Relaxed crystal structures

HgZn3O4 (Pmn21), relaxed in HSE06:
{"group": "Pmn2_1", "cell": {"a": 6.7, "b": 5.801, "c": 5.414}, "sites": [["Hg", "2a", 0, 0.1635, 0], ["Zn", "2a", 0, 0.8224, 0.4999], ["Zn", "4b", 0.2486, 0.3363, 0.4983], ["O", "2a", 0, 0.1577, 0.4211], ["O", "2a", 0, 0.7967, 0.8654], ["O", "4b", 0.2286, 0.6516, 0.3627]]}

SrZnO2 (P3121), relaxed in HSE06:
{"group": "P3_121", "cell": {"a": 5.687, "c": 6.536}, "sites": [["Sr", "3b", 0.3492, 0, "5/6"], ["Zn", "3a", 0.4074, 0, "1/3"], ["O", "6c", 0.4106, 0.3146, 0.2222]]}

Zn2HfO4 (P4122), relaxed in HSE06:
{"group": "P4_122", "cell": {"a": 6.187, "c": 8.638}, "sites": [["Zn", "4a", 0, 0.2223, 0], ["Hf", "4b", 0.5, 0.2291, 0], ["Zn", "4c", 0.2552, 0.2552, 0.375], ["O", "8d", 0.9914, 0.7451, 0.2568], ["O", "8d", 0.5212, 0.2599, 0.2395]]}

AgZn2BO4 (I-42m), relaxed in HSE06:
{"group": "I-42m", "cell": {"a": 4.75, "c": 7.414}, "sites": [["Ag", "2a", 0, 0, 0], ["Zn", "4d", 0, 0.5, 0.25], ["B", "2b", 0, 0, 0.5], ["O", "8i", 0.1781, 0.1781, 0.3817]]}

K2Zn3O4 (C2/c), relaxed in HSE06:
{"group": "C2/c", "cell": {"a": 14.88, "b": 6.403, "c": 5.737, "beta": 103.01}, "sites": [["K", "8f", 0.119, 0.1251, 0.4887], ["Zn", "4e", 0, 0.5183, 0.25], ["Zn", "8f", 0.1921, 0.3812, 0.0867], ["O", "8f", 0.0594, 0.326, 0.0447], ["O", "8f", 0.2366, 0.3782, 0.7859]]}

AgZn2BO4 (Pmn21), relaxed in HSE06:
{"group": "Pmn2_1", "cell": {"a": 6.597, "b": 5.07, "c": 5.059}, "sites": [["B", "2a", 0, 0.2043, 0], ["Ag", "2a", 0, 0.8216, 0.5035], ["Zn", "4b", 0.2506, 0.3074, 0.4974], ["O", "2a", 0, 0.2556, 0.289], ["O", "2a", 0, 0.9124, 0.954], ["O", "4b", 0.3185, 0.6739, 0.3798]]}
